Relaxed structures: Pm-3m NiAl(110) on P42/mnm TiO2(100)

8 cells of NiAl(110) on 7 of TiO2(100), with [1-13] along [02-1]; the film is strained by +2.1% and +0.8% in the plane and −0.5% along its normal. The learned potential PET-MAD placed the film on the substrate, for up to three pairs of terminations. DFT then relaxed up to 6 Å on each side of the interface, with the rest of the substrate held and the rest of the film rigid, and the same atoms of each slab alone.

The interface (48 Al, 48 Ni, 112 O and 56 Ti atoms), relaxed in r2SCAN+rVV10:
264
Lattice="2.9574 9.175 0 -8.8722 4.5875 0 0 0 43.2" pbc="T T F"
O -2.959 1.715 6.75
O -0.002 1.715 6.75
O -5.917 6.302 6.75
O -2.959 6.302 6.75
O -0.002 6.302 6.75
O -5.917 10.89 6.75
O -2.959 10.89 6.75
Ti -1.482 2.211 7.725
Ti -7.397 6.798 7.725
Ti -4.44 6.799 7.725
Ti -1.482 6.798 7.725
Ti 1.475 6.798 7.725
Ti -4.44 11.386 7.725
Ti -1.482 11.386 7.725
O -5.912 3.413 8.507
O -2.955 3.413 8.507
O 0.003 3.413 8.507
O -5.912 8 8.507
O -2.955 8 8.507
O 0.003 8 8.507
O -5.912 12.588 8.507
O -1.478 1.005 9.093
O -7.393 5.592 9.093
O -4.435 5.592 9.093
O -1.478 5.592 9.093
O 1.48 5.592 9.093
O -4.435 10.18 9.093
O -1.478 10.18 9.093
Ti -5.925 4.555 9.967
Ti -2.967 4.555 9.967
Ti -0.01 4.555 9.967
Ti -5.925 9.142 9.967
Ti -2.967 9.142 9.967
Ti -0.01 9.142 9.967
Ti 2.948 9.142 9.967
O -4.437 3.74 10.862
O -1.479 3.74 10.862
O -7.394 8.327 10.862
O -4.437 8.327 10.862
O -1.479 8.327 10.862
O 1.478 8.327 10.862
O -4.437 12.915 10.862
O 0 1.45 11.376
O -5.914 6.037 11.376
O -2.957 6.037 11.376
O 0 6.037 11.376
O -5.914 10.625 11.376
O -2.957 10.625 11.376
O 0 10.625 11.376
Ti -4.436 2.294 12.28
Ti -1.479 2.294 12.28
Ti -7.394 6.881 12.28
Ti -4.436 6.881 12.28
Ti -1.479 6.881 12.28
Ti 1.479 6.881 12.28
Ti -4.436 11.469 12.28
O -5.915 3.192 13.178
O -2.957 3.192 13.178
O 0 3.192 13.178
O -5.915 7.779 13.178
O -2.957 7.779 13.178
O 0 7.779 13.178
O -5.915 12.367 13.178
O -1.479 0.898 13.676
O -7.394 5.485 13.676
O -4.436 5.485 13.676
O -1.479 5.485 13.676
O 1.479 5.485 13.676
O -4.436 10.073 13.676
O -1.479 10.073 13.676
Ti 0 0 14.574
Ti -5.915 4.588 14.574
Ti -2.957 4.588 14.574
Ti 0 4.588 14.574
Ti -5.915 9.175 14.574
Ti -2.957 9.175 14.574
Ti 0 9.175 14.574
O -4.436 3.689 15.472
O -1.479 3.689 15.472
O -7.394 8.277 15.472
O -4.436 8.277 15.472
O -1.479 8.277 15.472
O 1.479 8.277 15.472
O -4.436 12.864 15.472
O 0 1.396 15.97
O -5.915 5.983 15.97
O -2.957 5.983 15.97
O 0 5.983 15.97
O -5.915 10.571 15.97
O -2.957 10.571 15.97
O 0 10.571 15.97
Ti -4.436 2.294 16.868
Ti -1.479 2.294 16.868
Ti -7.394 6.881 16.868
Ti -4.436 6.881 16.868
Ti -1.479 6.881 16.868
Ti 1.479 6.881 16.868
Ti -4.436 11.469 16.868
O -5.915 3.192 17.766
O -2.957 3.192 17.766
O 0 3.192 17.766
O -5.915 7.779 17.766
O -2.957 7.779 17.766
O 0 7.779 17.766
O -5.915 12.367 17.766
O -1.479 0.898 18.263
O -7.394 5.485 18.263
O -4.436 5.485 18.263
O -1.479 5.485 18.263
O 1.479 5.485 18.263
O -4.436 10.073 18.263
O -1.479 10.073 18.263
Ti 0 0 19.161
Ti -5.915 4.588 19.161
Ti -2.957 4.588 19.161
Ti 0 4.588 19.161
Ti -5.915 9.175 19.161
Ti -2.957 9.175 19.161
Ti 0 9.175 19.161
O -4.436 3.666 20.035
O -4.444 12.846 20.046
O -1.475 3.673 20.057
O -1.473 8.246 20.071
O -7.387 8.274 20.076
O -4.437 8.258 20.053
O 1.472 8.272 20.096
O 0.018 1.381 20.612
O -5.926 5.941 20.637
O -2.949 5.94 20.623
O 0.011 5.948 20.646
O -2.971 10.516 20.618
O 0.019 10.534 20.601
O -5.947 10.554 20.635
Ti -1.488 11.428 21.314
Ti -1.422 2.309 21.434
Ti -1.448 6.811 21.404
Ti -4.472 6.903 21.413
Ti -7.393 6.929 21.504
Ti 1.533 6.969 21.534
Ti -4.542 11.551 21.466
O -5.925 3.291 22.246
O -2.967 3.275 22.274
O -2.937 7.851 22.333
O -0.026 3.289 22.381
O -5.85 7.886 22.371
O -0.043 7.866 22.395
O -5.915 12.427 22.392
O -1.463 10.278 22.932
O -1.486 1.097 23.045
O -1.459 5.592 23.049
O -7.442 5.688 23.022
O -4.408 5.666 22.971
O -4.446 10.257 22.992
O 1.474 5.615 23.108
Ti -5.893 4.57 23.504
Ti -2.954 9.235 23.46
Ti -3.029 4.471 23.622
Ti 0.018 9.214 23.625
Ti -0.033 4.562 23.784
Ti -5.92 9.171 23.773
Ti 0.022 0.319 24.154
O -4.506 3.702 24.492
O -7.296 8.155 24.573
O -1.575 3.639 24.742
O 1.368 8.427 24.684
O -7.223 3.975 24.799
O -4.226 8.533 24.817
O -1.627 8.687 24.853
Al -2.115 2.538 26.198
Al -2.932 8.197 26.167
Al -7.122 7.616 26.288
Ni -4.378 3.722 26.413
Al -6.71 4.835 26.392
Al 1.525 5.955 26.421
Al 1.183 8.829 26.439
Ni -5.122 9.537 26.418
Ni -1.048 10.008 26.403
Ni -0.013 1.312 26.532
Ni -0.415 4.42 26.497
Al -2.599 5.489 26.519
Ni -4.853 6.438 26.548
Al -3.257 11.165 26.526
Ni -0.693 7.002 26.576
Ni -5.467 12.166 26.574
Ni -2.39 3.933 28.323
Ni -7.187 9.06 28.349
Ni -3.093 9.601 28.308
Ni -2.015 1.124 28.377
Al -4.213 2.25 28.366
Al -0.188 2.841 28.389
Ni -6.432 3.45 28.391
Al -4.595 5.091 28.437
Ni -6.839 6.277 28.404
Ni -2.766 6.923 28.39
Ni 1.318 7.403 28.396
Al -4.989 7.995 28.363
Al -0.878 8.56 28.395
Al -8.664 4.514 28.451
Al -0.529 5.678 28.484
Al -5.33 10.806 28.454
Ni 0.023 1.4 30.416
Al -2.202 2.541 30.393
Ni -4.418 3.666 30.398
Ni -0.356 4.235 30.432
Al -6.631 4.826 30.418
Al -2.574 5.395 30.389
Al 1.503 5.955 30.398
Ni -4.794 6.562 30.38
Ni -0.718 7.126 30.419
Al -7.006 7.7 30.402
Al -2.93 8.278 30.41
Al 1.134 8.841 30.4
Ni -5.142 9.396 30.417
Ni -1.069 9.989 30.372
Al -3.292 11.119 30.374
Ni -5.526 12.264 30.424
Ni -2.011 1.095 32.417
Al -4.229 2.243 32.407
Al -0.163 2.816 32.407
Ni -6.447 3.389 32.417
Ni -2.381 3.962 32.417
Al -8.665 4.537 32.407
Al -4.599 5.11 32.407
Al -0.532 5.683 32.407
Ni -6.817 6.256 32.417
Ni -2.751 6.829 32.417
Ni 1.316 7.403 32.417
Al -4.968 7.977 32.407
Al -0.902 8.55 32.407
Ni -7.187 9.123 32.417
Ni -3.12 9.697 32.417
Al -5.338 10.844 32.407
Ni 0.023 1.382 34.371
Al -2.195 2.53 34.425
Ni -4.413 3.676 34.371
Ni -0.346 4.249 34.371
Al -6.631 4.824 34.425
Al -2.565 5.397 34.425
Al 1.502 5.971 34.425
Ni -4.782 6.543 34.371
Ni -0.716 7.116 34.371
Al -7.001 7.691 34.425
Al -2.934 8.264 34.425
Al 1.132 8.838 34.425
Ni -5.152 9.41 34.371
Ni -1.086 9.984 34.371
Al -3.304 11.132 34.425
Ni -5.522 12.277 34.371
Ni -2.009 1.096 36.332
Ni -6.446 3.39 36.332
Ni -2.379 3.963 36.332
Ni -6.815 6.257 36.332
Ni -2.749 6.83 36.332
Ni 1.318 7.404 36.332
Ni -7.185 9.124 36.332
Ni -3.118 9.698 36.332
Al -4.228 2.244 36.457
Al -0.161 2.817 36.457
Al -8.664 4.537 36.457
Al -4.598 5.111 36.457
Al -0.531 5.684 36.457
Al -4.967 7.978 36.457
Al -0.901 8.551 36.457
Al -5.337 10.845 36.457

The strained slab of Pm-3m NiAl(110) alone (48 Al and 48 Ni atoms), relaxed in r2SCAN+rVV10:
96
Lattice="2.9574 9.175 0 -8.8722 4.5875 0 0 0 24" pbc="T T F"
Al -2.234 2.552 6.918
Al -6.67 4.845 6.918
Al -2.604 5.419 6.918
Al 1.462 5.992 6.918
Al -7.04 7.713 6.919
Al -2.974 8.286 6.918
Al 1.093 8.86 6.918
Al -3.343 11.153 6.918
Ni -0.016 1.405 7.088
Ni -4.452 3.698 7.088
Ni -0.386 4.272 7.088
Ni -4.822 6.565 7.088
Ni -0.756 7.139 7.088
Ni -5.192 9.433 7.088
Ni -1.125 10.006 7.088
Ni -5.561 12.3 7.088
Ni -2.05 1.117 9.006
Al -4.267 2.265 8.985
Al -0.201 2.838 8.985
Ni -6.485 3.411 9.006
Ni -2.419 3.985 9.006
Al -8.703 4.559 8.985
Al -4.637 5.132 8.986
Al -0.571 5.705 8.985
Ni -6.855 6.279 9.006
Ni -2.789 6.853 9.006
Ni 1.278 7.426 9.006
Al -5.007 7.999 8.985
Al -0.94 8.573 8.985
Ni -7.225 9.146 9.006
Ni -3.158 9.719 9.006
Al -5.376 10.867 8.986
Ni -0.015 1.404 10.99
Al -2.233 2.551 10.998
Ni -4.451 3.698 10.99
Ni -0.385 4.272 10.99
Al -6.669 4.845 10.998
Al -2.603 5.419 10.998
Al 1.464 5.992 10.998
Ni -4.821 6.566 10.99
Ni -0.755 7.139 10.99
Al -7.039 7.712 10.998
Al -2.973 8.286 10.998
Al 1.094 8.859 10.998
Ni -5.191 9.432 10.99
Ni -1.124 10.006 10.99
Al -3.342 11.153 10.998
Ni -5.56 12.3 10.99
Ni -2.047 1.117 13.007
Al -4.265 2.265 12.997
Al -0.199 2.838 12.997
Ni -6.484 3.411 13.007
Ni -2.417 3.985 13.007
Al -8.701 4.559 12.997
Al -4.635 5.132 12.997
Al -0.569 5.706 12.997
Ni -6.853 6.278 13.007
Ni -2.787 6.852 13.007
Ni 1.28 7.425 13.007
Al -5.005 7.999 12.997
Al -0.938 8.573 12.997
Ni -7.223 9.145 13.007
Ni -3.157 9.719 13.007
Al -5.374 10.867 12.997
Ni -0.013 1.404 14.96
Al -2.231 2.552 15.015
Ni -4.449 3.698 14.96
Ni -0.383 4.272 14.96
Al -6.668 4.846 15.015
Al -2.601 5.419 15.015
Al 1.465 5.993 15.015
Ni -4.819 6.565 14.96
Ni -0.752 7.139 14.96
Al -7.037 7.713 15.015
Al -2.971 8.287 15.015
Al 1.096 8.86 15.015
Ni -5.188 9.432 14.96
Ni -1.122 10.006 14.96
Al -3.34 11.154 15.015
Ni -5.558 12.3 14.96
Ni -2.046 1.118 16.921
Ni -6.482 3.412 16.921
Ni -2.415 3.986 16.921
Ni -6.851 6.279 16.921
Ni -2.785 6.853 16.921
Ni 1.281 7.426 16.921
Ni -7.221 9.146 16.921
Ni -3.155 9.72 16.921
Al -4.264 2.266 17.047
Al -0.198 2.839 17.047
Al -8.7 4.56 17.047
Al -4.634 5.133 17.047
Al -0.567 5.706 17.047
Al -5.003 8 17.047
Al -0.937 8.574 17.047
Al -5.373 10.867 17.047
